Relaxed structures from a DFT study of the aqueous equilibrium [Al(HSO4)(H2O)5]²⁺ ⇌ [Al(SO4)(H2O)5]⁺ + H⁺; ligand, in any protonation state: sulfate

They can include metastable forms and fragments. Learned potentials proposed many of the starting structures.

A dissolved species (1 Al, 11 H, 9 O and 1 S atoms, charge +2, singlet), relaxed in B3LYP-D4 in a continuum of water:
22
pbc="F F F"
Al 0.052 -0.51 -0.159
O -0.926 0.427 1.134
S -1.269 1.874 1.342
O -2.21 2.039 2.407
O -1.59 2.486 0.066
O 0.067 2.538 1.885
O 1.417 0.876 -0.164
O 0.974 -1.378 1.252
O -0.883 0.412 -1.534
O -1.271 -1.884 -0.185
O 1.084 -1.49 -1.425
H 0.806 2.387 1.256
H 1.595 1.367 -0.986
H 2.28 0.686 0.247
H 0.645 -1.367 2.167
H 1.483 -2.196 1.117
H -1.254 1.293 -1.289
H -0.524 0.467 -2.437
H -1.885 -1.971 -0.935
H -1.079 -2.778 0.146
H 0.691 -2.199 -1.962
H 1.797 -1.079 -1.945

A dissolved species (1 Al, 11 H, 9 O and 1 S atoms, charge +2, singlet), relaxed in B3LYP-D4 in a continuum of water:
22
pbc="F F F"
Al -0.305 -0.428 0.184
O 1.136 -0.238 -0.996
S 1.725 0.914 -1.758
O 2.725 0.472 -2.679
O 0.659 1.751 -2.277
O 2.526 1.755 -0.675
O -1.724 -0.654 1.434
O -0.808 -2.057 -0.669
O 0.848 -1.4 1.329
O 0.173 1.235 1.075
O -1.418 0.543 -1.012
H 1.934 2.028 0.059
H -2.46 -1.269 1.269
H -2.06 0.079 1.979
H -1.602 -2.107 -1.229
H -0.705 -2.912 -0.218
H 1.815 -1.398 1.23
H 0.626 -1.621 2.249
H -0.454 1.98 1.069
H 0.564 1.2 1.967
H -2.236 0.968 -0.702
H -0.957 1.16 -1.627

A dissolved species (1 Al, 11 H, 9 O and 1 S atoms, charge +2, singlet), relaxed in B3LYP-D4 in a continuum of water:
22
pbc="F F F"
Al -0.379 0.347 -0.214
O 1.363 -0.154 -0.681
S 2.503 -0.795 0.058
O 2.099 -2.325 0.185
O 3.697 -0.801 -0.729
O 2.587 -0.239 1.396
O -0.172 1.99 -1.161
O -0.622 -1.317 0.764
O 0.276 1.176 1.364
O -0.978 -0.48 -1.813
O -2.175 0.821 0.206
H 1.22 -2.415 0.613
H -0.116 2.839 -0.689
H -0.623 2.148 -2.008
H -1.19 -2.011 0.381
H -0.816 -1.286 1.718
H -0.309 1.347 2.122
H 1.14 0.841 1.703
H -0.431 -1.124 -2.295
H -1.914 -0.697 -1.967
H -2.491 1.737 0.121
H -2.669 0.397 0.928

A dissolved species (1 Al, 11 H, 9 O and 1 S atoms, charge +2, singlet), relaxed in B3LYP-D4 in a continuum of water:
22
pbc="F F F"
Al -0.518 0.015 -0.204
O 1.028 -0.95 -0.628
S 2.489 -0.766 -0.335
O 2.654 -1.163 1.193
O 3.286 -1.72 -1.042
O 2.839 0.636 -0.478
O 0.324 1.617 -0.784
O -1.311 -1.616 0.347
O 0.142 0.327 1.602
O -1.196 -0.262 -1.964
O -2.117 0.941 0.258
H 2.054 -0.626 1.755
H 1.31 1.622 -0.756
H 0.001 2.488 -0.496
H -2.116 -1.652 0.891
H -0.782 -2.413 0.525
H -0.282 -0.144 2.343
H 0.3 1.241 1.901
H -1.953 -0.851 -2.125
H -1.246 0.472 -2.6
H -2.737 1.258 -0.422
H -2.17 1.545 1.019

A dissolved species with 12 outer waters (1 Al, 35 H, 21 O and 1 S atoms, charge +2, singlet), relaxed in B3LYP-D4 in a continuum of water:
58
pbc="F F F"
Al -0.978 -0.284 0.09
O -1.851 -0.981 1.632
S -3.076 -0.751 2.452
O -3.401 -1.953 3.191
O -4.162 -0.204 1.662
O -2.679 0.369 3.469
O -0.366 1.215 1.139
O 0.506 -1.346 0.583
O -2.554 0.709 -0.401
O -1.652 -1.706 -0.973
O -0.088 0.453 -1.415
H -1.667 0.38 3.669
H 0.365 1.753 0.729
H -0.142 1.044 2.088
H 0.638 -1.61 1.534
H 1.411 -1.179 0.171
H -3.345 0.557 0.158
H -2.465 1.695 -0.535
H -2.143 -1.469 -1.812
H -1.036 -2.449 -1.205
H 0.371 -0.185 -2.033
H 0.551 1.197 -1.209
O 1.217 -1.337 -2.874
H 1.285 -1.3 -3.84
H 0.833 -2.216 -2.651
O 1.379 2.393 -0.436
H 2.356 2.25 -0.472
H 1.138 3.278 -0.803
O 0.77 -1.997 3.165
H 0.078 -2.67 3.414
H 1.619 -2.341 3.484
O -0.137 0.448 3.716
H 0.256 0.908 4.473
H 0.284 -0.454 3.653
O 3.943 1.541 -0.515
H 4.558 1.743 0.207
H 4.454 1.675 -1.353
O -1.237 -3.676 3.8
H -1.287 -4.444 3.209
H -2.036 -3.146 3.593
O 2.821 -1.012 -0.601
H 3.222 -0.114 -0.539
H 2.484 -1.083 -1.519
O 0.068 -3.61 -1.801
H 0.631 -4.036 -1.135
H -0.308 -4.336 -2.324
O 5.21 1.818 -2.912
H 5.936 1.185 -3.033
H 5.617 2.686 -3.068
O 0.167 4.588 -1.463
H 0.226 5.427 -0.982
H -0.718 4.225 -1.236
O -2.861 -1.126 -3.257
H -2.55 -0.268 -3.586
H -3.823 -1.024 -3.175
O -2.301 3.35 -0.772
H -2.97 3.645 -1.412
H -2.559 3.776 0.063
